Relaxed crystal structures

Rb2TeBr4 (P4/mmm), relaxed in r2SCAN+rVV10:
{"group": "P4/mmm", "cell": {"a": 7.74, "c": 4.459}, "sites": [["Rb", "2e", 0, 0.5, 0.5], ["Te", "1a", 0, 0, 0], ["Br", "4j", 0.2527, 0.2527, 0]]}

K2TeI4 (P4/mmm), relaxed in r2SCAN+rVV10:
{"group": "P4/mmm", "cell": {"a": 8.242, "c": 4.482}, "sites": [["K", "2e", 0, 0.5, 0.5], ["Te", "1a", 0, 0, 0], ["I", "4j", 0.2549, 0.2549, 0]]}
